Relaxed structures from a DFT study of an adlayer of atomic H on Mo/N-terminated β-Mo2N(001)

They can include metastable forms and reference structures, such as a clean host or a free molecule. Learned potentials proposed many of the starting structures, and made any amorphous part.

A slab (H22Mo72N36), relaxed in rev-vdW-DF2 with the first 72 atoms held:
130
Lattice="12.0037 0 0 -3.0009 9.0027 0 0 0 25" pbc="T T F"
Mo 1.511 1.5 6
Mo 7.512 1.5 6
Mo -1.49 4.501 6
Mo 4.511 4.501 6
Mo 1.51 7.502 6
Mo 7.512 7.502 6
N 0.01 0 6.094
N 6.012 0 6.094
N 3.011 3.001 6.094
N 9.013 3.001 6.094
N 0.01 6.002 6.094
N 6.012 6.002 6.094
Mo 4.511 1.5 6.188
Mo 10.513 1.5 6.188
Mo 1.511 4.501 6.188
Mo 7.512 4.501 6.188
Mo -1.49 7.502 6.188
Mo 4.511 7.502 6.188
Mo 3.011 0 7.997
Mo 9.013 0 7.997
Mo 0.01 3.001 7.997
Mo 6.012 3.001 7.997
Mo 3.011 6.002 7.997
Mo 9.013 6.002 7.997
N 1.511 1.5 8.091
N 7.512 1.5 8.091
N -1.49 4.501 8.091
N 4.511 4.501 8.091
N 1.51 7.502 8.091
N 7.512 7.502 8.091
Mo 0.01 0 8.185
Mo 6.012 0 8.185
Mo 3.011 3.001 8.185
Mo 9.013 3.001 8.185
Mo 0.01 6.002 8.185
Mo 6.012 6.002 8.185
Mo 4.511 1.5 9.993
Mo 10.513 1.5 9.993
Mo 1.511 4.501 9.993
Mo 7.512 4.501 9.993
Mo -1.49 7.502 9.993
Mo 4.511 7.502 9.993
N 3.011 0 10.088
N 9.013 0 10.088
N 0.01 3.001 10.088
N 6.012 3.001 10.088
N 3.011 6.002 10.088
N 9.013 6.002 10.088
Mo 1.511 1.5 10.182
Mo 7.512 1.5 10.182
Mo -1.49 4.501 10.182
Mo 4.511 4.501 10.182
Mo 1.51 7.502 10.182
Mo 7.512 7.502 10.182
Mo 0.01 0 11.99
Mo 6.012 0 11.99
Mo 3.011 3.001 11.99
Mo 9.013 3.001 11.99
Mo 0.01 6.002 11.99
Mo 6.012 6.002 11.99
N 4.511 1.5 12.084
N 10.513 1.5 12.084
N 1.511 4.501 12.084
N 7.512 4.501 12.084
N -1.49 7.502 12.084
N 4.511 7.502 12.084
Mo 3.011 0 12.178
Mo 9.013 0 12.178
Mo 0.01 3.001 12.178
Mo 6.012 3.001 12.178
Mo 3.011 6.002 12.178
Mo 9.013 6.002 12.178
N 5.992 0.01 13.978
N 3.017 3.017 13.994
N 9.011 3.012 13.974
Mo 4.529 4.493 14.035
N 0.021 6.002 13.999
N -2.998 8.998 13.994
Mo 1.507 1.473 14.086
Mo 7.494 1.518 14.087
Mo -1.479 4.509 14.116
N 6.009 6.016 14.119
Mo 1.54 7.466 14.14
Mo 4.521 1.538 14.228
Mo 10.503 1.53 14.232
Mo 1.523 4.483 14.247
Mo 7.499 4.494 14.23
Mo -1.485 7.504 14.22
Mo 4.511 7.544 14.223
Mo 7.566 7.508 14.222
Mo 8.997 0.072 16.016
Mo 0.016 3.009 16.02
Mo 5.962 0.072 16.141
Mo 5.98 3.034 16.075
Mo 9.004 3.025 16.135
Mo 9.088 6.022 16.061
H 4.479 7.882 16.132
Mo -0.015 8.964 16.094
N 1.517 1.5 16.186
H 10.579 1.549 16.248
N 7.482 1.558 16.2
Mo 3.003 3.005 16.166
H 7.501 4.444 16.227
N -1.475 4.501 16.242
Mo 5.693 5.871 16.214
Mo 3.044 5.967 16.2
Mo -0.064 6.086 16.167
N 1.574 7.483 16.223
Mo -2.941 8.953 16.155
H 4.434 1.476 16.318
H 1.481 4.482 16.256
N 7.383 7.519 16.397
N 4.441 4.333 16.992
H -2.38 7.486 17.11
H -0.539 7.568 17.215
H 4.434 6.603 17.342
H 7.398 7.203 17.391
H 8.928 0.063 17.723
H 0.006 2.983 17.726
H 3.001 0.019 17.803
H 6.18 2.892 17.761
H 9.03 5.929 17.775
H 11.969 0.038 17.879
H 5.962 0.074 17.868
H 2.789 2.844 17.869
H 9.026 2.987 17.859
H 6.225 5.732 17.864
H 0.015 6.024 17.891
H 2.681 5.984 17.864
H 4.449 4.327 18.013

A slab (H22Mo72N36), relaxed in rev-vdW-DF2 with the first 72 atoms held:
130
Lattice="12.0037 0 0 -3.0009 9.0027 0 0 0 25" pbc="T T F"
Mo 1.511 1.5 6
Mo 7.512 1.5 6
Mo -1.49 4.501 6
Mo 4.511 4.501 6
Mo 1.51 7.502 6
Mo 7.512 7.502 6
N 0.01 0 6.094
N 6.012 0 6.094
N 3.011 3.001 6.094
N 9.013 3.001 6.094
N 0.01 6.002 6.094
N 6.012 6.002 6.094
Mo 4.511 1.5 6.188
Mo 10.513 1.5 6.188
Mo 1.511 4.501 6.188
Mo 7.512 4.501 6.188
Mo -1.49 7.502 6.188
Mo 4.511 7.502 6.188
Mo 3.011 0 7.997
Mo 9.013 0 7.997
Mo 0.01 3.001 7.997
Mo 6.012 3.001 7.997
Mo 3.011 6.002 7.997
Mo 9.013 6.002 7.997
N 1.511 1.5 8.091
N 7.512 1.5 8.091
N -1.49 4.501 8.091
N 4.511 4.501 8.091
N 1.51 7.502 8.091
N 7.512 7.502 8.091
Mo 0.01 0 8.185
Mo 6.012 0 8.185
Mo 3.011 3.001 8.185
Mo 9.013 3.001 8.185
Mo 0.01 6.002 8.185
Mo 6.012 6.002 8.185
Mo 4.511 1.5 9.993
Mo 10.513 1.5 9.993
Mo 1.511 4.501 9.993
Mo 7.512 4.501 9.993
Mo -1.49 7.502 9.993
Mo 4.511 7.502 9.993
N 3.011 0 10.088
N 9.013 0 10.088
N 0.01 3.001 10.088
N 6.012 3.001 10.088
N 3.011 6.002 10.088
N 9.013 6.002 10.088
Mo 1.511 1.5 10.182
Mo 7.512 1.5 10.182
Mo -1.49 4.501 10.182
Mo 4.511 4.501 10.182
Mo 1.51 7.502 10.182
Mo 7.512 7.502 10.182
Mo 0.01 0 11.99
Mo 6.012 0 11.99
Mo 3.011 3.001 11.99
Mo 9.013 3.001 11.99
Mo 0.01 6.002 11.99
Mo 6.012 6.002 11.99
N 4.511 1.5 12.084
N 10.513 1.5 12.084
N 1.511 4.501 12.084
N 7.512 4.501 12.084
N -1.49 7.502 12.084
N 4.511 7.502 12.084
Mo 3.011 0 12.178
Mo 9.013 0 12.178
Mo 0.01 3.001 12.178
Mo 6.012 3.001 12.178
Mo 3.011 6.002 12.178
Mo 9.013 6.002 12.178
N 0.027 0.016 13.983
N 6.011 0.002 13.984
N 3.009 2.992 14.044
N 9.011 3.002 13.982
N 0.018 5.995 13.983
Mo 7.536 7.528 14.031
Mo 7.498 1.512 14.122
Mo -1.486 4.503 14.109
Mo 4.507 4.497 14.079
N 6.011 6.003 14.053
Mo 1.505 7.504 14.131
Mo 1.496 1.462 14.228
Mo 4.511 1.503 14.239
Mo 10.501 1.498 14.235
Mo 1.531 4.505 14.239
Mo 7.504 4.478 14.227
Mo -1.477 7.502 14.235
Mo 4.496 7.499 14.232
Mo -0.028 3.023 16.017
Mo 8.992 5.999 16.015
Mo 6.011 8.977 16.019
Mo 6.017 0.023 16.149
Mo 6 3.02 16.102
Mo 9.009 2.991 16.15
Mo 5.965 5.942 16.118
Mo -0.003 6.008 16.145
Mo 3.042 5.98 16.09
N 7.491 7.483 16.13
Mo -2.985 8.975 16.131
Mo 0.037 8.967 16.067
N 7.505 1.513 16.238
Mo 3.169 3.119 16.17
N 10.499 4.508 16.235
N 1.545 7.472 16.221
H 4.583 1.541 16.314
H 10.509 1.458 16.287
H 7.497 4.471 16.281
H 1.531 4.557 16.29
H -1.536 7.48 16.298
H 4.494 7.499 16.273
N 1.549 1.499 16.419
N 4.561 4.539 16.949
H 1.545 1.847 17.409
H -0.051 3.04 17.734
H 8.953 6.018 17.727
H 6.042 8.933 17.73
H 6.18 2.906 17.798
H 2.925 6.128 17.788
H 5.991 0.009 17.881
H 3 2.952 17.913
H 9.028 2.971 17.875
H -0.027 6.069 17.875
H -2.966 8.959 17.868
H 3.411 0.155 18.03
H 4.555 4.533 17.973
H -0.175 8.606 18.03
H 6.53 5.942 18.066
H 5.955 6.499 18.069

A slab (H22Mo72N36), relaxed in rev-vdW-DF2 with the first 72 atoms held:
130
Lattice="12.0037 0 0 -3.0009 9.0027 0 0 0 25" pbc="T T F"
Mo 1.511 1.5 6
Mo 7.512 1.5 6
Mo -1.49 4.501 6
Mo 4.511 4.501 6
Mo 1.51 7.502 6
Mo 7.512 7.502 6
N 0.01 0 6.094
N 6.012 0 6.094
N 3.011 3.001 6.094
N 9.013 3.001 6.094
N 0.01 6.002 6.094
N 6.012 6.002 6.094
Mo 4.511 1.5 6.188
Mo 10.513 1.5 6.188
Mo 1.511 4.501 6.188
Mo 7.512 4.501 6.188
Mo -1.49 7.502 6.188
Mo 4.511 7.502 6.188
Mo 3.011 0 7.997
Mo 9.013 0 7.997
Mo 0.01 3.001 7.997
Mo 6.012 3.001 7.997
Mo 3.011 6.002 7.997
Mo 9.013 6.002 7.997
N 1.511 1.5 8.091
N 7.512 1.5 8.091
N -1.49 4.501 8.091
N 4.511 4.501 8.091
N 1.51 7.502 8.091
N 7.512 7.502 8.091
Mo 0.01 0 8.185
Mo 6.012 0 8.185
Mo 3.011 3.001 8.185
Mo 9.013 3.001 8.185
Mo 0.01 6.002 8.185
Mo 6.012 6.002 8.185
Mo 4.511 1.5 9.993
Mo 10.513 1.5 9.993
Mo 1.511 4.501 9.993
Mo 7.512 4.501 9.993
Mo -1.49 7.502 9.993
Mo 4.511 7.502 9.993
N 3.011 0 10.088
N 9.013 0 10.088
N 0.01 3.001 10.088
N 6.012 3.001 10.088
N 3.011 6.002 10.088
N 9.013 6.002 10.088
Mo 1.511 1.5 10.182
Mo 7.512 1.5 10.182
Mo -1.49 4.501 10.182
Mo 4.511 4.501 10.182
Mo 1.51 7.502 10.182
Mo 7.512 7.502 10.182
Mo 0.01 0 11.99
Mo 6.012 0 11.99
Mo 3.011 3.001 11.99
Mo 9.013 3.001 11.99
Mo 0.01 6.002 11.99
Mo 6.012 6.002 11.99
N 4.511 1.5 12.084
N 10.513 1.5 12.084
N 1.511 4.501 12.084
N 7.512 4.501 12.084
N -1.49 7.502 12.084
N 4.511 7.502 12.084
Mo 3.011 0 12.178
Mo 9.013 0 12.178
Mo 0.01 3.001 12.178
Mo 6.012 3.001 12.178
Mo 3.011 6.002 12.178
Mo 9.013 6.002 12.178
N 0.01 0.008 14.024
N 3.004 2.979 14.004
N 0.034 6.018 13.997
N 6.011 5.998 13.974
Mo 7.49 7.502 14.038
N 6.011 0.005 14.051
Mo 1.495 1.508 14.089
Mo 7.498 1.504 14.062
N 9.03 3.018 14.065
Mo -1.455 4.54 14.067
Mo 4.53 4.485 14.062
Mo 10.494 1.473 14.213
Mo 7.494 4.492 14.219
Mo -1.492 7.516 14.221
Mo 1.462 7.513 14.194
Mo 4.512 7.511 14.235
Mo 4.512 1.497 14.257
Mo 1.526 4.482 14.251
Mo 8.999 0.011 16.05
Mo 3.044 5.952 15.989
Mo 2.944 0.029 16.141
H 10.66 1.242 16.131
Mo 9.009 2.918 16.065
Mo 6.036 3 16.083
N 10.48 4.531 16.142
Mo 5.998 5.987 16.129
Mo 9.035 6.042 16.062
N 7.462 7.524 16.109
Mo 6.176 0.187 16.179
Mo 2.94 2.941 16.18
Mo -0.041 2.964 16.189
N 4.5 4.437 16.16
Mo -0.062 6.062 16.151
Mo -2.879 8.956 16.182
H 4.491 1.573 16.303
H 1.411 4.365 16.262
H 7.433 4.52 16.262
H 4.624 7.516 16.295
N 1.632 7.536 16.364
N 1.481 1.497 16.987
N 7.603 1.591 16.953
H -0.619 7.523 17.119
H -2.473 7.458 17.211
H 10.574 2.572 17.328
H 1.68 7.706 17.392
H 3.061 5.925 17.7
H 6.173 8.873 17.741
H 5.916 3.195 17.774
H 8.956 5.909 17.77
H 0.169 8.987 17.839
H 5.986 0.048 17.913
H 3.052 3.16 17.888
H 0.005 3.343 17.853
H 0.027 5.964 17.877
H 6.009 6.004 17.856
H 8.766 8.94 17.873
H 1.495 1.492 18.009
H 7.627 1.597 17.98

A slab (H24Mo72N36), relaxed in rev-vdW-DF2 with the first 72 atoms held:
132
Lattice="12.0037 0 0 -3.0009 9.0027 0 0 0 25" pbc="T T F"
Mo 1.511 1.5 6
Mo 7.512 1.5 6
Mo -1.49 4.501 6
Mo 4.511 4.501 6
Mo 1.51 7.502 6
Mo 7.512 7.502 6
N 0.01 0 6.094
N 6.012 0 6.094
N 3.011 3.001 6.094
N 9.013 3.001 6.094
N 0.01 6.002 6.094
N 6.012 6.002 6.094
Mo 4.511 1.5 6.188
Mo 10.513 1.5 6.188
Mo 1.511 4.501 6.188
Mo 7.512 4.501 6.188
Mo -1.49 7.502 6.188
Mo 4.511 7.502 6.188
Mo 3.011 0 7.997
Mo 9.013 0 7.997
Mo 0.01 3.001 7.997
Mo 6.012 3.001 7.997
Mo 3.011 6.002 7.997
Mo 9.013 6.002 7.997
N 1.511 1.5 8.091
N 7.512 1.5 8.091
N -1.49 4.501 8.091
N 4.511 4.501 8.091
N 1.51 7.502 8.091
N 7.512 7.502 8.091
Mo 0.01 0 8.185
Mo 6.012 0 8.185
Mo 3.011 3.001 8.185
Mo 9.013 3.001 8.185
Mo 0.01 6.002 8.185
Mo 6.012 6.002 8.185
Mo 4.511 1.5 9.993
Mo 10.513 1.5 9.993
Mo 1.511 4.501 9.993
Mo 7.512 4.501 9.993
Mo -1.49 7.502 9.993
Mo 4.511 7.502 9.993
N 3.011 0 10.088
N 9.013 0 10.088
N 0.01 3.001 10.088
N 6.012 3.001 10.088
N 3.011 6.002 10.088
N 9.013 6.002 10.088
Mo 1.511 1.5 10.182
Mo 7.512 1.5 10.182
Mo -1.49 4.501 10.182
Mo 4.511 4.501 10.182
Mo 1.51 7.502 10.182
Mo 7.512 7.502 10.182
Mo 0.01 0 11.99
Mo 6.012 0 11.99
Mo 3.011 3.001 11.99
Mo 9.013 3.001 11.99
Mo 0.01 6.002 11.99
Mo 6.012 6.002 11.99
N 4.511 1.5 12.084
N 10.513 1.5 12.084
N 1.511 4.501 12.084
N 7.512 4.501 12.084
N -1.49 7.502 12.084
N 4.511 7.502 12.084
Mo 3.011 0 12.178
Mo 9.013 0 12.178
Mo 0.01 3.001 12.178
Mo 6.012 3.001 12.178
Mo 3.011 6.002 12.178
Mo 9.013 6.002 12.178
N 3.004 2.982 14.004
Mo 4.525 4.482 14.019
N 0.035 6.021 13.994
N 6.023 6.004 14.006
N 6.013 0.009 14.05
Mo 1.495 1.523 14.091
Mo 7.505 1.504 14.054
N 9.039 3.015 14.06
Mo -1.451 4.541 14.057
N 9.002 8.996 14.077
Mo 4.518 1.505 14.241
Mo 10.496 1.461 14.219
Mo 1.526 4.488 14.239
Mo 7.5 4.476 14.205
Mo -1.494 7.5 14.211
Mo 1.457 7.518 14.184
Mo 4.502 7.526 14.23
Mo 7.466 7.502 14.197
Mo 8.928 0.052 16.048
Mo 3.044 5.957 15.966
Mo 2.975 0.045 16.147
H 10.78 1.277 16.105
Mo 9.011 2.929 16.058
Mo 6.034 3.01 16.06
N 4.49 4.43 16.097
N -1.502 4.528 16.133
Mo 5.979 5.979 16.074
Mo 9.055 6.019 16.081
Mo -0.048 6.074 16.15
Mo 0.273 0.027 16.164
Mo 6.17 0.193 16.176
Mo 2.941 2.942 16.168
Mo -0.031 2.98 16.198
H 7.473 4.525 16.225
H 4.51 1.573 16.31
H 1.424 4.386 16.254
H 4.578 7.479 16.256
N 1.644 7.53 16.357
N 7.447 7.488 16.369
N 7.572 1.629 16.947
N 1.533 1.542 17.013
H -2.306 7.441 17.087
H -0.546 7.534 17.148
H 10.562 2.557 17.315
H 7.59 7.881 17.33
H 1.692 7.714 17.383
H 3.097 5.934 17.683
H 3.227 0.001 17.843
H 5.909 3.24 17.756
H 8.984 5.877 17.795
H 6.057 8.95 17.767
H 6.021 0.006 17.916
H 11.794 0.053 17.854
H 3.078 3.209 17.872
H 0.038 3.379 17.856
H 0.055 5.974 17.876
H 1.538 1.533 18.035
H 7.593 1.629 17.974
H 6.153 5.631 18.017
H 5.574 6.197 18.001

A slab (H24Mo72N36), relaxed in rev-vdW-DF2 with the first 72 atoms held:
132
Lattice="12.0037 0 0 -3.0009 9.0027 0 0 0 25" pbc="T T F"
Mo 1.511 1.5 6
Mo 7.512 1.5 6
Mo -1.49 4.501 6
Mo 4.511 4.501 6
Mo 1.51 7.502 6
Mo 7.512 7.502 6
N 0.01 0 6.094
N 6.012 0 6.094
N 3.011 3.001 6.094
N 9.013 3.001 6.094
N 0.01 6.002 6.094
N 6.012 6.002 6.094
Mo 4.511 1.5 6.188
Mo 10.513 1.5 6.188
Mo 1.511 4.501 6.188
Mo 7.512 4.501 6.188
Mo -1.49 7.502 6.188
Mo 4.511 7.502 6.188
Mo 3.011 0 7.997
Mo 9.013 0 7.997
Mo 0.01 3.001 7.997
Mo 6.012 3.001 7.997
Mo 3.011 6.002 7.997
Mo 9.013 6.002 7.997
N 1.511 1.5 8.091
N 7.512 1.5 8.091
N -1.49 4.501 8.091
N 4.511 4.501 8.091
N 1.51 7.502 8.091
N 7.512 7.502 8.091
Mo 0.01 0 8.185
Mo 6.012 0 8.185
Mo 3.011 3.001 8.185
Mo 9.013 3.001 8.185
Mo 0.01 6.002 8.185
Mo 6.012 6.002 8.185
Mo 4.511 1.5 9.993
Mo 10.513 1.5 9.993
Mo 1.511 4.501 9.993
Mo 7.512 4.501 9.993
Mo -1.49 7.502 9.993
Mo 4.511 7.502 9.993
N 3.011 0 10.088
N 9.013 0 10.088
N 0.01 3.001 10.088
N 6.012 3.001 10.088
N 3.011 6.002 10.088
N 9.013 6.002 10.088
Mo 1.511 1.5 10.182
Mo 7.512 1.5 10.182
Mo -1.49 4.501 10.182
Mo 4.511 4.501 10.182
Mo 1.51 7.502 10.182
Mo 7.512 7.502 10.182
Mo 0.01 0 11.99
Mo 6.012 0 11.99
Mo 3.011 3.001 11.99
Mo 9.013 3.001 11.99
Mo 0.01 6.002 11.99
Mo 6.012 6.002 11.99
N 4.511 1.5 12.084
N 10.513 1.5 12.084
N 1.511 4.501 12.084
N 7.512 4.501 12.084
N -1.49 7.502 12.084
N 4.511 7.502 12.084
Mo 3.011 0 12.178
Mo 9.013 0 12.178
Mo 0.01 3.001 12.178
Mo 6.012 3.001 12.178
Mo 3.011 6.002 12.178
Mo 9.013 6.002 12.178
N 0.009 0.002 14.026
N 3.006 3.005 14.039
N 9.032 3.019 14.049
Mo -1.448 4.534 14.041
N 0.033 6.021 13.993
N 6.007 5.996 13.988
Mo 7.483 7.507 14.023
N 6.014 0.011 14.095
Mo 1.479 1.505 14.099
Mo 7.498 1.503 14.052
Mo 4.509 1.522 14.243
Mo 10.507 1.484 14.207
Mo 4.535 4.529 14.17
Mo 7.494 4.478 14.208
Mo -1.492 7.51 14.22
Mo 1.457 7.498 14.219
Mo 4.513 7.51 14.225
Mo 1.528 4.485 14.256
Mo 6.105 2.925 16.046
Mo 9.016 2.947 16.043
Mo 3.053 6.02 16.028
Mo 2.953 0.023 16.122
H 10.668 1.198 16.103
N -1.509 4.535 16.114
Mo 5.94 6.023 16.14
Mo 9.034 6.033 16.056
N 7.473 7.502 16.092
Mo 5.999 8.966 16.108
Mo 6.301 0.134 16.218
H 4.46 1.475 16.223
Mo 2.818 2.851 16.155
Mo -0.055 2.966 16.178
H 1.319 4.398 16.242
H 7.519 4.608 16.209
Mo -0.054 6.07 16.153
Mo -2.879 8.943 16.177
N 4.524 4.335 16.348
N 1.63 7.531 16.392
N 1.436 1.448 17.003
N 7.662 1.623 16.961
H -0.635 7.539 17.102
H 4.618 8.257 17.123
H 4.517 6.487 17.173
H -2.48 7.437 17.208
H 10.529 2.557 17.299
H 4.268 4.239 17.358
H 1.623 7.802 17.401
H 2.993 5.942 17.745
H 3.184 0.012 17.821
H 5.955 3.019 17.751
H -0.001 3.339 17.843
H 8.953 5.867 17.761
H 6.267 8.858 17.791
H 5.961 0.136 17.932
H 2.909 3.153 17.884
H 6.062 5.931 17.867
H 0.02 5.969 17.88
H 8.732 8.916 17.861
H 1.453 1.452 18.025
H 7.684 1.631 17.988

A slab (H24Mo72N36), relaxed in rev-vdW-DF2 with the first 72 atoms held:
132
Lattice="12.0037 0 0 -3.0009 9.0027 0 0 0 25" pbc="T T F"
Mo 1.511 1.5 6
Mo 7.512 1.5 6
Mo -1.49 4.501 6
Mo 4.511 4.501 6
Mo 1.51 7.502 6
Mo 7.512 7.502 6
N 0.01 0 6.094
N 6.012 0 6.094
N 3.011 3.001 6.094
N 9.013 3.001 6.094
N 0.01 6.002 6.094
N 6.012 6.002 6.094
Mo 4.511 1.5 6.188
Mo 10.513 1.5 6.188
Mo 1.511 4.501 6.188
Mo 7.512 4.501 6.188
Mo -1.49 7.502 6.188
Mo 4.511 7.502 6.188
Mo 3.011 0 7.997
Mo 9.013 0 7.997
Mo 0.01 3.001 7.997
Mo 6.012 3.001 7.997
Mo 3.011 6.002 7.997
Mo 9.013 6.002 7.997
N 1.511 1.5 8.091
N 7.512 1.5 8.091
N -1.49 4.501 8.091
N 4.511 4.501 8.091
N 1.51 7.502 8.091
N 7.512 7.502 8.091
Mo 0.01 0 8.185
Mo 6.012 0 8.185
Mo 3.011 3.001 8.185
Mo 9.013 3.001 8.185
Mo 0.01 6.002 8.185
Mo 6.012 6.002 8.185
Mo 4.511 1.5 9.993
Mo 10.513 1.5 9.993
Mo 1.511 4.501 9.993
Mo 7.512 4.501 9.993
Mo -1.49 7.502 9.993
Mo 4.511 7.502 9.993
N 3.011 0 10.088
N 9.013 0 10.088
N 0.01 3.001 10.088
N 6.012 3.001 10.088
N 3.011 6.002 10.088
N 9.013 6.002 10.088
Mo 1.511 1.5 10.182
Mo 7.512 1.5 10.182
Mo -1.49 4.501 10.182
Mo 4.511 4.501 10.182
Mo 1.51 7.502 10.182
Mo 7.512 7.502 10.182
Mo 0.01 0 11.99
Mo 6.012 0 11.99
Mo 3.011 3.001 11.99
Mo 9.013 3.001 11.99
Mo 0.01 6.002 11.99
Mo 6.012 6.002 11.99
N 4.511 1.5 12.084
N 10.513 1.5 12.084
N 1.511 4.501 12.084
N 7.512 4.501 12.084
N -1.49 7.502 12.084
N 4.511 7.502 12.084
Mo 3.011 0 12.178
Mo 9.013 0 12.178
Mo 0.01 3.001 12.178
Mo 6.012 3.001 12.178
Mo 3.011 6.002 12.178
Mo 9.013 6.002 12.178
N 0.009 0.007 14.029
N 6.008 0.003 14.043
Mo 7.481 1.502 14.039
N 3.022 2.998 14.049
N 0.025 6.018 13.999
N 6.013 5.991 14.013
Mo 7.506 7.505 13.985
Mo 1.473 1.52 14.111
N 9.03 3.015 14.051
Mo -1.438 4.526 14.115
Mo 4.518 1.503 14.248
Mo 10.523 1.498 14.217
Mo 1.512 4.463 14.24
Mo 4.554 4.501 14.196
Mo 7.498 4.479 14.213
Mo -1.499 7.5 14.221
Mo 1.464 7.509 14.17
Mo 4.505 7.53 14.22
Mo 9.005 0.011 16.029
Mo 8.965 2.928 16.034
Mo 3.03 5.998 15.982
N 7.468 7.528 16.046
Mo 2.943 0.004 16.129
Mo -0.007 2.968 16.14
Mo 6.078 2.965 16.09
Mo -0.089 6.015 16.149
Mo 5.98 5.989 16.078
Mo 9.01 6.036 16.068
Mo 6.177 0.141 16.174
Mo 2.87 2.837 16.168
H 1.405 4.403 16.243
H 7.481 4.527 16.235
N 10.464 4.454 16.207
Mo -2.895 8.985 16.173
H 4.5 1.511 16.295
H 10.578 1.539 16.253
N 1.587 7.527 16.347
H 4.572 7.518 16.258
N 4.51 4.437 16.413
N 7.609 1.548 16.933
N 1.454 1.452 16.984
H -0.67 7.496 17.078
H -2.49 7.47 17.174
H 4.237 4.24 17.403
H 1.647 7.658 17.38
H 3.029 6.002 17.708
H 6.161 8.824 17.727
H 6.014 3.123 17.806
H 8.859 5.919 17.778
H 0.167 8.961 17.828
H 2.956 3.117 17.911
H 0.03 5.89 17.881
H 3.025 8.958 17.912
H 8.692 8.983 17.86
H 1.472 1.452 18.007
H 7.629 1.554 17.96
H 0.097 3.531 18.027
H 6.327 5.833 18.027
H 5.755 6.404 18.005
H -0.465 2.942 18.055

A slab (H24Mo72N36), relaxed in rev-vdW-DF2 with the first 72 atoms held:
132
Lattice="12.0037 0 0 -3.0009 9.0027 0 0 0 25" pbc="T T F"
Mo 1.511 1.5 6
Mo 7.512 1.5 6
Mo -1.49 4.501 6
Mo 4.511 4.501 6
Mo 1.51 7.502 6
Mo 7.512 7.502 6
N 0.01 0 6.094
N 6.012 0 6.094
N 3.011 3.001 6.094
N 9.013 3.001 6.094
N 0.01 6.002 6.094
N 6.012 6.002 6.094
Mo 4.511 1.5 6.188
Mo 10.513 1.5 6.188
Mo 1.511 4.501 6.188
Mo 7.512 4.501 6.188
Mo -1.49 7.502 6.188
Mo 4.511 7.502 6.188
Mo 3.011 0 7.997
Mo 9.013 0 7.997
Mo 0.01 3.001 7.997
Mo 6.012 3.001 7.997
Mo 3.011 6.002 7.997
Mo 9.013 6.002 7.997
N 1.511 1.5 8.091
N 7.512 1.5 8.091
N -1.49 4.501 8.091
N 4.511 4.501 8.091
N 1.51 7.502 8.091
N 7.512 7.502 8.091
Mo 0.01 0 8.185
Mo 6.012 0 8.185
Mo 3.011 3.001 8.185
Mo 9.013 3.001 8.185
Mo 0.01 6.002 8.185
Mo 6.012 6.002 8.185
Mo 4.511 1.5 9.993
Mo 10.513 1.5 9.993
Mo 1.511 4.501 9.993
Mo 7.512 4.501 9.993
Mo -1.49 7.502 9.993
Mo 4.511 7.502 9.993
N 3.011 0 10.088
N 9.013 0 10.088
N 0.01 3.001 10.088
N 6.012 3.001 10.088
N 3.011 6.002 10.088
N 9.013 6.002 10.088
Mo 1.511 1.5 10.182
Mo 7.512 1.5 10.182
Mo -1.49 4.501 10.182
Mo 4.511 4.501 10.182
Mo 1.51 7.502 10.182
Mo 7.512 7.502 10.182
Mo 0.01 0 11.99
Mo 6.012 0 11.99
Mo 3.011 3.001 11.99
Mo 9.013 3.001 11.99
Mo 0.01 6.002 11.99
Mo 6.012 6.002 11.99
N 4.511 1.5 12.084
N 10.513 1.5 12.084
N 1.511 4.501 12.084
N 7.512 4.501 12.084
N -1.49 7.502 12.084
N 4.511 7.502 12.084
Mo 3.011 0 12.178
Mo 9.013 0 12.178
Mo 0.01 3.001 12.178
Mo 6.012 3.001 12.178
Mo 3.011 6.002 12.178
Mo 9.013 6.002 12.178
N 0.013 0.003 13.994
N 5.997 0.016 14.045
Mo 7.508 1.492 14.03
N 3.006 2.997 14.023
N 9.028 3.018 14.038
Mo -1.445 4.527 14.035
N 0.039 6.025 13.993
Mo 4.53 4.473 14.068
N 6.004 6.012 14.096
Mo 1.508 1.462 14.181
Mo 4.53 1.544 14.228
Mo 10.508 1.503 14.209
Mo 1.514 4.47 14.229
Mo 7.469 4.492 14.215
Mo -1.498 7.495 14.218
Mo 1.518 7.452 14.226
Mo 7.546 7.51 14.164
Mo 4.512 7.564 14.224
Mo 8.982 0.103 16.045
Mo -0.055 3.015 16.002
Mo 8.952 2.968 16.023
Mo 9.078 5.982 16.029
Mo 6.021 3.053 16.134
Mo -0.051 6.07 16.146
H 4.479 7.971 16.114
Mo -2.946 8.916 16.137
Mo -0.008 8.966 16.081
Mo 6.082 0.293 16.166
H 10.577 1.516 16.228
Mo 3.061 3.095 16.163
H 1.424 4.498 16.23
H 7.505 4.477 16.21
N 10.492 4.484 16.154
Mo 3.073 5.888 16.177
Mo 5.71 5.941 16.195
H 4.461 1.548 16.327
N 7.391 7.535 16.331
N 1.506 1.507 16.436
N 1.64 7.491 16.407
N 7.58 1.629 16.911
N 4.503 4.379 16.986
H -2.394 7.429 17.079
H -0.587 7.528 17.134
H 4.432 6.654 17.289
H 7.372 7.213 17.325
H 1.748 7.733 17.416
H 1.564 1.672 17.462
H -0.171 3.024 17.72
H 8.997 5.835 17.744
H 3.049 0.03 17.797
H 6.156 3.156 17.829
H 6.045 8.957 17.753
H 5.938 0.125 17.909
H 7.608 1.637 17.937
H 2.82 2.995 17.893
H 2.754 5.862 17.858
H 6.193 5.89 17.873
H 0.009 5.951 17.873
H 8.954 8.982 17.871
H 4.493 4.389 18.006
